Relaxed surfaces of F3Sc24B32Mg8 (P3m1)

Miller indices refer to the conventional cell with roughly a = 6.3 Å, c = 25.3 Å. A slab's termination, or an adsorbate's site, needn't be the most stable one. Unless it was free, the lattice is the bulk crystal's, which may come from another functional.

A (0001) slab (32 B, 3 F, 8 Mg and 24 Sc atoms, net moment 1.1 μB), relaxed in r2SCAN with the first 36 atoms held:
67
Lattice="6.3266 0 0 -3.1633 5.479 0 0 0 38.1739" pbc="T T F"
B 1.582 0.914 12.705
B 4.744 0.914 12.705
B 0 1.827 12.709
B 3.163 1.826 12.709
B 0 3.653 12.704
B 3.163 3.652 12.705
B -1.581 4.565 12.709
B 1.581 4.565 12.709
Sc 0 0 14.383
Sc 3.163 0.001 14.381
Sc 1.582 2.739 14.381
Sc 4.744 2.739 14.381
Mg 0 1.826 17.115
Mg 3.163 1.826 17.114
Mg -1.582 4.566 17.115
Mg 1.582 4.566 17.115
Mg 0 0 19.754
Mg 3.163 0 19.753
Mg -1.582 2.739 19.753
Mg 1.582 2.739 19.753
Sc 0 1.827 22.485
Sc 3.163 1.826 22.486
Sc -1.581 4.566 22.485
Sc 1.581 4.566 22.485
B 0 0 24.167
B 3.163 0 24.168
B 1.582 0.913 24.166
B 4.745 0.913 24.166
B -1.582 2.74 24.168
B 1.582 2.74 24.168
B 0 3.653 24.168
B 3.163 3.653 24.166
Sc 0 1.824 25.947
Sc 3.163 1.826 25.94
Sc -1.584 4.567 25.947
Sc 1.584 4.567 25.947
Sc 0 0 7.453
Sc -1.581 2.74 7.462
Sc 1.581 2.74 7.462
Sc 0 5.478 7.462
B 3.163 1.826 9.143
B 0 3.653 9.143
B 1.579 0.912 9.156
B 4.748 0.912 9.156
B 0 1.823 9.157
B 3.163 3.656 9.156
B -1.585 4.568 9.157
B 1.585 4.568 9.157
Sc 0 0 10.933
Sc 3.163 0 10.927
Sc -1.582 2.739 10.927
Sc 1.582 2.739 10.927
B 0 0 27.718
B 3.163 0.007 27.671
B 1.588 2.736 27.671
B 4.739 2.736 27.671
B 0 3.653 27.733
B 1.583 0.914 27.761
B 4.743 0.914 27.761
B 3.163 3.651 27.761
Sc 3.163 1.826 29.421
Sc 0 1.871 29.399
Sc -1.543 4.543 29.399
Sc 1.543 4.543 29.399
F -1.55 2.758 30.634
F 1.55 2.758 30.634
F 0 5.442 30.634

A (01-12) slab (96 B, 9 F, 24 Mg and 72 Sc atoms, net moment 5.9 μB), relaxed in r2SCAN with the first 87 atoms held:
201
Lattice="6.3266 0 0 0 27.6291 0 0 0 29.85" pbc="T T F"
Mg 0 11.893 12.095
Mg 3.163 11.895 12.095
B 1.587 23.411 12.096
B 4.74 23.411 12.096
B 0 7.122 12.168
B 3.163 7.121 12.167
Sc 1.581 9.023 12.341
Sc 4.745 9.023 12.341
Sc 0 25.328 12.267
Sc 3.163 25.344 12.252
Sc 0 1.642 12.545
Sc 1.581 17.91 12.48
Sc 4.745 17.91 12.48
Sc 3.163 1.568 12.561
B 1.586 3.5 12.74
B 4.74 3.5 12.74
Mg 0 15.04 12.725
Mg 3.163 15.041 12.724
B 0 19.818 12.65
B 3.163 19.815 12.651
B 1.582 20.179 13.489
B 4.745 20.179 13.489
B 0 3.87 13.578
B 3.163 3.86 13.576
Sc 0 22.177 13.623
Sc 3.163 22.169 13.624
F 3.163 27.357 13.571
Sc 1.581 5.845 13.714
Sc 4.746 5.845 13.714
B 1.59 24.199 13.736
B 4.737 24.199 13.736
B 0 7.85 13.842
B 3.163 7.849 13.841
Mg 1.582 12.981 14.609
Mg 4.744 12.981 14.609
B 0 24.513 14.6
B 3.163 24.494 14.602
B 1.581 8.208 14.681
B 4.746 8.208 14.681
Sc 1.576 26.41 14.772
Sc 4.751 26.41 14.772
Sc 0 10.109 14.855
Sc 3.163 10.11 14.855
Sc 0 18.997 14.994
Sc 3.163 18.998 14.994
Sc 1.569 2.663 15.096
Sc 4.758 2.663 15.096
B 3.163 4.583 15.247
Mg 1.582 16.127 15.24
Mg 4.745 16.127 15.24
B 1.582 20.902 15.166
B 4.745 20.902 15.166
B 0 4.59 15.25
F 1.74 0.706 15.834
F 4.587 0.706 15.834
B 0 21.266 16.004
B 3.163 21.266 16.004
B 1.577 4.953 16.085
B 4.749 4.953 16.085
Sc 1.579 23.262 16.135
Sc 4.747 23.262 16.135
Sc 0 6.931 16.227
Sc 3.163 6.941 16.224
B 0 25.291 16.264
B 3.163 25.274 16.261
B 1.581 8.937 16.357
B 4.746 8.937 16.357
Mg 0 14.068 17.124
Mg 3.163 14.066 17.125
B 1.576 25.584 17.125
B 4.75 25.584 17.125
B 0 9.294 17.197
B 3.163 9.295 17.197
Sc 0 27.517 17.282
Sc 3.163 27.501 17.296
Sc 1.582 11.196 17.37
Sc 4.744 11.196 17.37
Sc 1.582 20.083 17.509
Sc 4.745 20.083 17.509
Sc 0 3.741 17.591
Sc 3.163 3.815 17.574
B 0 21.988 17.681
B 3.163 21.991 17.68
B 1.577 5.673 17.77
B 4.75 5.673 17.77
Mg 0 17.214 17.754
Mg 3.163 17.213 17.754
Sc 3.163 27.617 6.963
Sc 1.581 16.059 7.146
Sc 4.745 16.059 7.146
Sc 0 27.21 7.394
Mg 0 13.168 7.663
Mg 3.163 13.167 7.663
B 0 17.579 7.848
B 3.163 17.579 7.848
B 1.568 1.204 7.977
B 4.758 1.204 7.977
B 1.582 17.987 8.542
B 4.745 17.987 8.542
F 0 25.371 8.507
B 3.163 1.648 8.643
Sc 0 19.993 8.556
Sc 3.163 19.998 8.553
B 0 1.611 8.675
Sc 1.583 3.657 8.655
Sc 4.743 3.657 8.655
B 0 5.481 9.048
B 3.163 5.479 9.046
B 1.581 21.795 8.955
B 4.745 21.795 8.955
Mg 1.582 10.804 9.526
Mg 4.745 10.804 9.526
B 0 22.241 9.573
B 3.163 22.274 9.556
Sc 1.538 24.137 9.627
Sc 4.789 24.137 9.627
B 1.582 5.928 9.666
B 4.744 5.928 9.666
Sc 0 7.805 9.763
Sc 3.163 7.803 9.765
Sc 0 16.783 10.027
Sc 3.163 16.783 10.027
Sc 1.586 0.454 10.189
Sc 4.741 0.454 10.189
Mg 1.582 13.936 10.201
Mg 4.745 13.936 10.201
B 1.582 18.722 10.17
B 4.745 18.722 10.17
B 0 2.399 10.266
B 3.163 2.401 10.251
F 1.547 26.042 10.7
F 4.78 26.042 10.7
B 0 19.088 10.995
B 3.163 19.09 10.993
B 1.585 2.771 11.079
B 4.742 2.771 11.079
Sc 1.584 21.063 11.165
Sc 4.742 21.063 11.165
B 0 23.128 11.24
B 3.163 23.144 11.223
Sc 0 4.737 11.255
Sc 3.163 4.725 11.261
B 1.582 6.768 11.342
B 4.745 6.768 11.342
F 0 1.767 18.157
B 1.581 22.36 18.505
B 4.745 22.36 18.505
B 0 6.007 18.595
B 3.163 6.008 18.605
Sc 0 24.414 18.596
Sc 3.163 24.416 18.591
Sc 1.582 8.05 18.683
Sc 4.745 8.05 18.683
B 1.572 26.415 18.745
B 4.754 26.415 18.745
B 0 10.021 18.856
B 3.163 10.021 18.856
Sc 1.6 1.149 19.554
Sc 4.727 1.149 19.554
Mg 1.582 15.173 19.647
Mg 4.745 15.173 19.647
B 0 26.752 19.581
B 3.163 26.788 19.577
B 1.581 10.383 19.682
B 4.745 10.383 19.682
Sc 0 12.321 19.832
Sc 3.163 12.321 19.833
Sc 0 21.362 20.095
Sc 3.163 21.365 20.096
B 1.581 23.248 20.199
B 4.745 23.248 20.199
Sc 1.58 4.918 20.27
Sc 4.746 4.918 20.27
B 0 6.823 20.264
B 3.163 6.835 20.26
Mg 1.581 18.323 20.328
Mg 4.745 18.323 20.328
B 0 23.707 20.812
B 3.163 23.711 20.806
B 1.582 7.27 20.877
B 4.744 7.27 20.877
B 0 0.019 21.111
B 3.163 0.002 21.143
Sc 1.582 25.577 21.181
Sc 4.745 25.577 21.181
Sc 0 9.09 21.285
Sc 3.163 9.091 21.283
B 1.581 11.106 21.312
B 4.745 11.106 21.312
B 1.584 0.494 21.782
B 4.743 0.494 21.782
B 0 11.507 22.008
B 3.163 11.507 22.008
F 1.59 3.761 22.114
F 4.736 3.761 22.114
Sc 0 2.164 22.161
Sc 3.163 2.161 22.167
Mg 0 15.923 22.188
Mg 3.163 15.925 22.188
Sc 1.582 13.027 22.716
Sc 4.745 13.027 22.716

A (10-13) slab (96 B, 9 F, 24 Mg and 72 Sc atoms, net moment 0.4 μB), relaxed in r2SCAN with the first 67 atoms held:
201
Lattice="6.3266 0 0 3.1633 30.2235 0 0 0 27.7867" pbc="T T F"
B 6.327 14.496 12.048
B 3.163 14.504 12.064
Sc 4.739 16.366 12.167
Sc 7.914 16.366 12.167
F 6.327 17.89 12.289
B 4.744 26.639 12.301
B 7.909 26.639 12.301
Mg 3.163 1.603 12.398
Mg 6.327 1.602 12.397
B 1.582 10.003 12.401
B 4.745 10.003 12.401
Sc 3.163 28.539 12.443
Sc 6.327 28.54 12.444
Sc 3.163 11.989 12.599
Sc 6.327 11.994 12.605
B 3.163 22.168 12.661
B 6.327 22.169 12.668
B 1.587 13.95 12.785
B 4.74 13.95 12.785
Sc 4.746 24.144 12.86
Sc 7.907 24.144 12.86
Sc 1.582 7.599 13.019
Sc 4.745 7.599 13.019
Mg 1.581 4.313 13.066
Mg 4.745 4.313 13.066
B 3.163 26.139 13.064
B 6.327 26.139 13.065
B 3.163 9.508 13.168
B 6.327 9.508 13.168
Sc 3.163 19.806 13.313
Sc 6.327 19.751 13.26
B 4.749 21.676 13.433
B 7.904 21.676 13.433
B 1.59 13.021 14.351
B 4.737 13.021 14.351
F 4.903 16.55 14.358
F 7.75 16.55 14.358
Sc 3.163 14.892 14.48
Sc 6.327 14.87 14.475
B 6.327 25.15 14.599
B 3.163 25.15 14.599
Mg 1.582 0.114 14.696
Mg 4.744 0.114 14.696
B 3.163 8.515 14.701
B 6.327 8.513 14.699
Sc 4.745 27.049 14.743
Sc 7.908 27.049 14.743
Sc 1.579 10.506 14.901
Sc 4.747 10.506 14.901
B 4.75 20.674 14.967
B 7.903 20.674 14.967
B 3.163 12.465 15.077
B 6.327 12.477 15.092
Sc 3.163 22.664 15.165
Sc 6.327 22.655 15.158
Sc 3.163 6.11 15.318
Sc 6.327 6.111 15.319
Mg 3.163 2.825 15.365
Mg 6.327 2.824 15.365
B 4.746 24.65 15.363
B 7.908 24.65 15.363
B 1.582 8.018 15.467
B 4.745 8.018 15.467
Sc 4.732 18.249 15.577
Sc 7.921 18.249 15.577
B 3.163 20.182 15.739
B 6.327 20.178 15.73
Sc 3.163 1.108 7.546
Sc 6.327 1.109 7.548
Sc 4.712 19.265 7.494
Sc 7.941 19.265 7.494
F 3.163 20.899 7.452
Mg 3.163 4.524 7.716
Mg 6.327 4.524 7.716
B 3.163 17.557 7.706
B 6.327 17.58 7.711
B 4.745 29.693 7.941
B 7.908 29.693 7.941
Sc 3.163 15.014 7.981
Sc 6.327 15.013 7.967
B 1.581 13.13 8.065
B 4.746 13.13 8.065
Sc 4.744 27.144 8.227
Sc 7.91 27.144 8.227
B 4.75 16.99 8.268
B 7.903 16.99 8.268
B 3.163 25.272 8.309
B 6.327 25.297 8.323
Mg 1.581 7.314 8.41
Mg 4.745 7.314 8.41
Sc 1.582 10.734 8.427
Sc 4.745 10.734 8.427
B 3.163 29.149 8.542
B 6.327 29.147 8.542
B 3.163 12.595 8.602
B 6.327 12.594 8.6
Sc 3.163 22.825 8.607
Sc 6.327 22.925 8.639
B 4.739 24.737 8.855
B 7.914 24.737 8.855
F 4.627 19.585 9.636
F 8.026 19.585 9.636
B 4.751 16.019 9.781
B 7.902 16.019 9.781
Mg 1.582 3.011 9.98
Mg 4.745 3.011 9.98
Sc 3.163 17.926 9.996
Sc 6.327 17.924 9.996
B 3.163 28.136 10.028
B 6.327 28.137 10.03
B 3.163 11.497 10.119
B 6.327 11.498 10.12
Sc 4.745 30.048 10.239
Sc 7.908 30.048 10.239
Sc 1.584 13.523 10.364
Sc 4.743 13.523 10.364
B 4.739 23.64 10.367
B 7.914 23.64 10.367
B 3.163 15.48 10.513
B 6.327 15.461 10.494
Sc 3.163 25.659 10.621
Sc 6.327 25.659 10.627
Mg 3.163 5.779 10.71
Mg 6.327 5.778 10.71
Sc 3.163 9.099 10.673
Sc 6.327 9.098 10.673
B 4.745 27.627 10.779
B 7.909 27.627 10.779
B 1.581 10.993 10.868
B 4.745 10.993 10.868
Sc 4.754 21.232 10.941
Sc 7.899 21.232 10.941
B 3.163 23.136 11.112
B 6.327 23.149 11.124
B 3.163 11.507 16.626
B 6.327 11.553 16.656
Sc 1.594 13.458 16.816
Sc 4.733 13.458 16.816
B 4.745 23.64 16.904
B 7.908 23.64 16.904
B 1.581 7.043 16.988
B 4.746 7.043 16.988
Sc 3.163 9.012 17.14
Sc 6.327 9.018 17.143
Sc 3.163 25.535 17.105
Sc 6.327 25.532 17.102
Mg 3.163 28.865 17.061
Mg 6.327 28.864 17.062
B 3.163 19.123 17.24
B 6.327 19.123 17.241
B 1.584 11.08 17.422
B 4.742 11.08 17.422
Sc 4.745 21.093 17.399
Sc 7.908 21.093 17.399
Sc 1.582 4.618 17.531
Sc 4.745 4.618 17.531
B 3.163 6.535 17.737
B 6.327 6.539 17.738
Sc 3.163 16.638 17.697
Sc 6.327 16.615 17.724
B 3.163 23.13 17.653
B 6.327 23.127 17.652
Mg 1.582 1.422 17.787
Mg 4.745 1.422 17.787
B 4.746 18.599 17.986
B 7.907 18.599 17.986
F 3.163 14 18.404
B 1.584 9.956 18.921
B 4.742 9.956 18.921
B 3.163 5.529 19.23
B 6.327 5.529 19.229
Sc 3.163 11.833 19.156
Sc 6.327 11.851 19.183
B 3.163 21.997 19.179
B 6.327 21.997 19.175
Sc 4.745 23.866 19.346
Sc 7.908 23.866 19.346
B 3.163 9.403 19.441
B 6.327 9.418 19.449
B 4.744 17.506 19.424
B 7.909 17.506 19.424
Mg 4.745 27.318 19.363
Mg 7.908 27.318 19.363
Sc 1.58 7.54 19.531
Sc 4.747 7.54 19.531
B 4.744 21.449 19.709
B 7.909 21.449 19.709
B 1.582 4.983 19.827
B 4.745 4.983 19.827
Sc 3.163 19.544 19.776
Sc 6.327 19.552 19.773
B 3.163 16.925 19.989
B 6.327 16.942 20.011
Mg 3.163 30.125 20.048
Mg 6.327 30.125 20.048
Sc 4.763 15.206 20.128
Sc 7.89 15.206 20.128
Sc 3.163 3.34 20.218
Sc 6.327 3.339 20.216
F 1.564 13.034 20.288
F 4.763 13.034 20.288

A (10-12) slab (96 B, 9 F, 24 Mg and 72 Sc atoms, net moment 3.3 μB), relaxed in r2SCAN with the first 112 atoms held:
201
Lattice="6.3266 0 0 0 27.6291 0 0 0 31.5276" pbc="T T F"
Sc 0 22.425 11.729
Sc 3.163 22.447 11.73
Mg 0 8.996 11.887
Mg 3.163 8.997 11.889
B 1.59 20.581 11.914
B 4.737 20.581 11.914
B 0 0.239 12.083
B 3.163 0.244 12.091
Mg 1.581 11.781 12.096
Mg 4.745 11.781 12.096
Sc 1.594 25.94 12.253
Sc 4.732 25.94 12.253
Sc 0 5.763 12.48
Sc 3.163 5.764 12.481
B 1.581 3.866 12.656
B 4.746 3.866 12.656
B 0 20.167 12.735
B 3.163 20.153 12.722
Sc 1.579 18.192 12.875
Sc 4.747 18.192 12.875
B 0 16.194 13.008
B 3.163 16.196 13.009
B 0 3.5 13.492
B 3.163 3.5 13.493
Sc 1.582 1.499 13.623
Sc 4.744 1.499 13.623
B 1.582 15.834 13.847
B 4.745 15.834 13.847
B 0 27.146 13.755
B 3.163 27.148 13.762
Sc 0 13.928 14.018
Sc 3.163 13.927 14.017
F 3.163 22.866 14.1
Sc 1.576 21.343 14.234
Sc 4.751 21.343 14.234
Mg 1.582 7.911 14.403
Mg 4.744 7.911 14.403
B 0 19.489 14.442
B 3.163 19.479 14.427
Mg 0 10.694 14.611
Mg 3.163 10.695 14.611
B 1.586 26.789 14.599
B 4.74 26.789 14.599
Sc 3.163 24.862 14.747
Sc 0 24.925 14.791
Sc 1.582 4.676 14.995
Sc 4.744 4.676 14.995
B 0 2.78 15.169
B 3.163 2.779 15.17
B 1.576 19.063 15.245
B 4.75 19.063 15.245
Sc 0 17.099 15.388
Sc 3.163 17.104 15.393
B 1.582 15.107 15.523
B 4.745 15.107 15.523
B 1.582 2.414 16.007
B 4.744 2.414 16.007
Sc 0 0.422 16.141
Sc 3.163 0.413 16.136
B 1.586 26.056 16.277
B 4.74 26.056 16.277
B 0 14.747 16.362
B 3.163 14.747 16.362
F 1.74 21.888 16.363
F 4.587 21.888 16.363
Sc 1.581 12.84 16.533
Sc 4.745 12.84 16.533
Sc 0 20.274 16.76
Sc 3.163 20.252 16.758
Mg 0 6.824 16.918
Mg 3.163 6.823 16.917
B 1.574 18.408 16.944
B 4.753 18.408 16.944
Mg 1.582 9.608 17.126
Mg 4.745 9.608 17.126
B 0 25.7 17.121
B 3.163 25.695 17.113
Sc 1.569 23.767 17.283
Sc 4.758 23.767 17.283
Sc 0 3.591 17.51
Sc 3.163 3.59 17.509
B 1.582 1.693 17.686
B 4.744 1.693 17.686
B 0 17.98 17.752
B 3.163 17.994 17.765
Sc 1.584 16.019 17.905
Sc 4.743 16.019 17.905
B 0 14.023 18.038
B 3.163 14.021 18.037
B 0 1.327 18.523
B 3.163 1.327 18.522
Sc 1.581 26.955 18.652
Sc 4.746 26.955 18.652
B 0 24.975 18.791
B 3.163 24.973 18.784
B 1.582 13.66 18.876
B 4.745 13.66 18.876
Sc 0 11.754 19.047
Sc 3.163 11.755 19.048
F 0 20.693 19.13
Sc 1.588 19.17 19.264
Sc 4.739 19.17 19.264
Mg 1.581 5.738 19.432
Mg 4.745 5.738 19.432
B 0 17.306 19.457
B 3.163 17.316 19.471
Mg 0 8.522 19.641
Mg 3.163 8.521 19.64
B 1.577 24.616 19.628
B 4.749 24.616 19.628
Sc 0 22.689 19.777
Sc 3.163 22.752 19.82
Sc 0 7.575 7.177
Sc 3.163 7.573 7.175
B 1.582 6.045 7.832
B 4.745 6.045 7.832
B 0 5.638 8.531
B 3.163 5.636 8.531
Sc 1.58 3.626 8.556
Sc 4.746 3.626 8.556
F 0 25.008 8.832
B 0 1.81 8.96
B 3.163 1.838 8.968
Mg 1.582 9.927 9.148
Mg 4.745 9.927 9.148
Sc 1.549 23.401 9.117
Sc 4.777 23.401 9.117
B 1.576 1.383 9.59
B 4.751 1.383 9.59
Mg 0 12.707 9.621
Mg 3.163 12.706 9.622
B 0 21.731 9.559
B 3.163 21.751 9.562
Sc 0 27.088 9.671
Sc 3.163 27.192 9.684
Sc 1.582 6.85 10.019
Sc 4.745 6.85 10.019
B 0 4.931 10.167
B 3.163 4.932 10.17
B 1.588 21.261 10.228
B 4.738 21.261 10.228
Sc 0 19.273 10.291
Sc 3.163 19.27 10.276
B 1.582 17.441 10.692
B 4.744 17.441 10.692
B 1.581 4.571 10.994
B 4.745 4.571 10.994
Sc 0 2.609 11.167
Sc 3.163 2.609 11.172
F 1.479 24.057 11.214
F 4.848 24.057 11.214
B 1.576 0.576 11.26
B 4.75 0.576 11.26
B 0 17.002 11.321
B 3.163 17 11.318
Sc 1.582 15.115 11.414
Sc 4.744 15.115 11.414
Sc 1.582 2.4 20.12
Sc 4.745 2.4 20.12
B 0 0.516 20.218
B 3.163 0.517 20.218
B 1.582 16.986 20.301
B 4.745 16.986 20.301
Sc 0 14.932 20.368
Sc 3.163 14.929 20.368
B 1.581 12.967 20.537
B 4.745 12.967 20.537
B 1.581 0.07 20.849
B 4.745 0.07 20.849
B 1.577 23.827 21.307
B 4.75 23.827 21.307
Sc 0 25.871 21.252
Sc 3.163 25.877 21.254
B 0 12.61 21.361
B 3.163 12.612 21.363
Sc 1.581 10.687 21.519
Sc 4.745 10.687 21.519
Mg 0 4.82 21.908
Mg 3.163 4.82 21.908
Sc 0 18.066 21.928
Sc 3.163 18.112 21.885
B 1.586 16.183 21.951
B 4.741 16.183 21.951
B 0 23.348 21.985
B 3.163 23.384 21.999
Mg 1.581 7.607 22.388
Mg 4.745 7.607 22.388
Sc 1.595 21.674 22.446
Sc 4.731 21.674 22.446
B 0 15.755 22.569
B 3.163 15.755 22.568
F 1.566 19.512 22.8
F 4.761 19.512 22.8
B 0 11.915 23.002
B 3.163 11.912 23.002
Sc 1.582 13.928 22.968
Sc 4.744 13.928 22.968
B 1.582 11.509 23.701
B 4.745 11.509 23.701
Sc 0 9.978 24.359
Sc 3.163 9.977 24.358

A (01-12) slab (96 B, 9 F, 24 Mg and 72 Sc atoms, net moment 3.8 μB), relaxed in r2SCAN with the first 87 atoms held:
201
Lattice="6.3266 0 0 0 27.6291 0 0 0 29.8499" pbc="T T F"
Mg 1.582 12.981 12.095
Mg 4.744 12.981 12.095
B 0 24.513 12.086
B 3.163 24.494 12.088
B 1.581 8.208 12.167
B 4.746 8.208 12.167
Sc 0 10.109 12.341
Sc 3.163 10.11 12.341
Sc 1.576 26.41 12.258
Sc 4.751 26.41 12.258
Sc 0 18.997 12.48
Sc 3.163 18.998 12.48
Sc 1.569 2.663 12.582
Sc 4.758 2.663 12.582
B 0 4.59 12.736
B 3.163 4.583 12.733
Mg 1.582 16.127 12.726
Mg 4.745 16.127 12.726
B 1.582 20.902 12.652
B 4.745 20.902 12.652
F 1.74 0.706 13.32
F 4.587 0.706 13.32
B 0 21.266 13.489
B 3.163 21.266 13.489
B 1.577 4.953 13.571
B 4.749 4.953 13.571
Sc 1.579 23.262 13.621
Sc 4.747 23.262 13.621
Sc 0 6.931 13.713
Sc 3.163 6.941 13.71
B 0 25.291 13.75
B 3.163 25.274 13.747
B 1.581 8.937 13.843
B 4.746 8.937 13.843
Mg 0 14.068 14.61
Mg 3.163 14.066 14.611
B 1.576 25.584 14.611
B 4.75 25.584 14.611
B 0 9.294 14.683
B 3.163 9.295 14.683
Sc 0 27.517 14.768
Sc 3.163 27.501 14.782
Sc 1.582 11.196 14.856
Sc 4.744 11.196 14.856
Sc 1.582 20.083 14.995
Sc 4.745 20.083 14.995
Sc 0 3.741 15.077
Sc 3.163 3.815 15.06
Mg 0 17.214 15.24
Mg 3.163 17.213 15.24
B 0 21.988 15.167
B 3.163 21.991 15.166
B 1.577 5.673 15.256
B 4.75 5.673 15.256
B 1.582 22.352 16.004
B 4.745 22.352 16.004
F 0 1.901 16.087
B 0 6.034 16.091
B 3.163 6.043 16.093
Sc 0 24.342 16.139
Sc 3.163 24.35 16.139
Sc 1.582 8.018 16.229
Sc 4.744 8.018 16.229
B 1.574 26.372 16.252
B 4.753 26.372 16.252
B 0 10.023 16.357
B 3.163 10.023 16.357
Mg 1.581 15.154 17.124
Mg 4.745 15.154 17.124
B 0 26.667 17.118
B 3.163 26.686 17.116
B 1.582 10.381 17.197
B 4.744 10.381 17.197
Sc 1.588 0.954 17.287
Sc 4.739 0.954 17.287
Sc 0 12.283 17.37
Sc 3.163 12.282 17.37
Sc 0 21.171 17.509
Sc 3.163 21.17 17.51
Sc 1.594 4.836 17.612
Sc 4.732 4.836 17.612
B 1.582 23.075 17.682
B 4.745 23.075 17.682
B 0 6.756 17.763
B 3.163 6.763 17.766
Mg 1.581 18.3 17.755
Mg 4.745 18.3 17.755
Sc 0 17.164 7.146
Sc 3.163 17.168 7.14
Sc 1.59 0.702 7.312
Sc 4.737 0.702 7.312
Mg 1.582 14.273 7.656
Mg 4.745 14.273 7.656
B 1.582 18.688 7.843
B 4.745 18.688 7.843
B 0 2.232 7.98
B 3.163 2.225 7.987
F 1.596 26.512 8.412
F 4.731 26.512 8.412
B 0 19.094 8.539
B 3.163 19.094 8.537
Sc 0 4.726 8.65
Sc 1.58 21.108 8.559
Sc 4.747 21.108 8.559
B 1.581 2.678 8.655
B 4.746 2.678 8.655
Sc 3.163 4.718 8.652
B 1.582 6.549 9.041
B 4.744 6.549 9.041
B 0 22.93 8.955
B 3.163 22.917 8.961
Mg 0 11.892 9.524
Mg 3.163 11.891 9.524
B 1.585 23.369 9.574
B 4.742 23.369 9.574
Sc 0 25.279 9.599
Sc 3.163 25.26 9.625
B 0 7.003 9.659
B 3.163 7.001 9.661
Sc 1.582 8.88 9.764
Sc 4.745 8.88 9.764
Sc 1.582 17.879 10.02
Sc 4.745 17.879 10.02
Sc 0 1.573 10.18
Sc 3.163 1.563 10.19
Mg 0 15.029 10.198
Mg 3.163 15.027 10.2
B 0 19.821 10.169
B 3.163 19.817 10.168
B 1.582 3.475 10.26
B 4.745 3.475 10.26
F 3.163 27.202 10.866
B 1.581 20.183 10.993
B 4.746 20.183 10.993
B 3.163 3.848 11.085
B 0 3.855 11.081
Sc 3.163 22.148 11.163
Sc 0 22.162 11.165
B 1.584 24.227 11.221
B 4.743 24.227 11.221
Sc 1.581 5.808 11.259
Sc 4.746 5.808 11.259
B 0 7.849 11.341
B 3.163 7.849 11.341
F 1.403 2.857 18.199
F 4.924 2.857 18.199
B 0 23.438 18.505
B 3.163 23.437 18.507
B 1.593 7.087 18.6
B 4.734 7.087 18.6
Sc 1.584 25.486 18.589
Sc 4.743 25.486 18.589
Sc 0 9.134 18.685
Sc 3.163 9.134 18.686
B 0 27.474 18.765
B 3.163 27.487 18.765
B 1.582 11.103 18.857
B 4.745 11.103 18.857
B 1.58 0.183 19.61
B 4.746 0.183 19.61
Sc 3.163 2.167 19.608
Mg 3.163 16.255 19.65
Sc 0 2.168 19.704
B 0 11.463 19.684
B 3.163 11.464 19.683
Mg 0 16.255 19.651
Sc 1.582 13.403 19.834
Sc 4.745 13.403 19.834
Sc 1.581 22.421 20.088
Sc 4.745 22.421 20.088
Sc 0 6.033 20.167
B 0 24.307 20.186
B 3.163 24.304 20.186
Sc 3.163 5.976 20.317
B 1.584 7.906 20.266
B 4.742 7.906 20.266
Mg 0 19.394 20.328
Mg 3.163 19.394 20.329
B 1.581 24.757 20.804
B 4.745 24.757 20.804
B 0 8.341 20.883
B 3.163 8.348 20.881
B 1.581 1.022 21.178
B 4.745 1.022 21.178
Sc 0 26.596 21.201
Sc 3.163 26.596 21.202
Sc 1.582 10.17 21.286
Sc 4.745 10.17 21.286
B 0 12.186 21.314
B 3.163 12.186 21.313
B 3.163 1.476 21.825
B 0 1.484 21.884
B 1.581 12.588 22.009
B 4.745 12.588 22.009
F 3.163 4.706 22.248
Mg 1.582 17.003 22.196
Mg 4.745 17.003 22.196
Sc 1.625 3.131 22.294
Sc 4.702 3.131 22.294
Sc 0 14.111 22.713
Sc 3.163 14.111 22.713
